Orthorhombic LaCu2Ge from first principles

This crystal was derived from LaPt2Ge (Cmcm; itself a constructed crystal) by replacing Pt by Cu.

Structure relaxed by r2SCAN in a DFT program. Relaxed separately: the hybrid HSE06, PBEsol and the machine-learned potential PET-OMat-S.

Computing times, on virtual CPUs of a shared AMD EPYC server
Method | k-points | One run
r2SCAN | 10×10×10 | 91 s on 2 CPUs
PBEsol | 10×10×10 | 1.8 min on 1 CPU
HISS | 8×8×8 | 84 s on 12 CPUs
HSE06 | 8×8×8 | 55 s on 16 CPUs
PET-OMat-S | n/a | under 1 s on 1 CPU
One run is the wall time to compute the 8-atom cell from scratch, at fixed geometry with those k-points, plus any analysis of its bands, orbitals and charges, which differs between methods.

HSE06 tends to make a metal's bands too wide and its moments too large, so a GGA is often nearer to measurement. The density of states is a broadened average over interpolated bands, and can be 20% or more from the value at the Fermi level itself.

data_LaCu2Ge
_symmetry_space_group_name_H-M 'Cmcm'
_symmetry_Int_Tables_number 63
_cell_length_a 4.162
_cell_length_b 17.696
_cell_length_c 4.201
_cell_angle_alpha 90
_cell_angle_beta 90
_cell_angle_gamma 90
loop_
_atom_site_label
_atom_site_fract_x
_atom_site_fract_y
_atom_site_fract_z
Ge1 0 0.6758 0.25
La1 0 0.1103 0.75
Cu1 0 0.5353 0.25
Cu2 0 0.2501 0.25

Property | r2SCAN | HSE06 | PBEsol | PET-OMat-S
Formation energy (eV/atom) | −0.455 | −0.480 | −0.431 | −0.443
Volume per atom (Å³) | 19.34 | 19.76 | 18.72 | 19.56
Bulk modulus (GPa) | n/a | n/a | 92 | 79
Density of states at E_F (states/eV per atom) | 0.53 | 0.40 | 0.57 | n/a
Shear modulus (GPa) | n/a | n/a | 27 | 26
Debye temperature from elasticity (K) | n/a | n/a | 241 | 237
Highest phonon at Γ (cm⁻¹) | n/a | n/a | 224 | 208

It has no band gap in r2SCAN, and the states at the Fermi level are mainly La d and Ge p. It has none in HISS or HSE06 either.

At 0 K, PBEsol finds no imaginary vibration at the zone centre.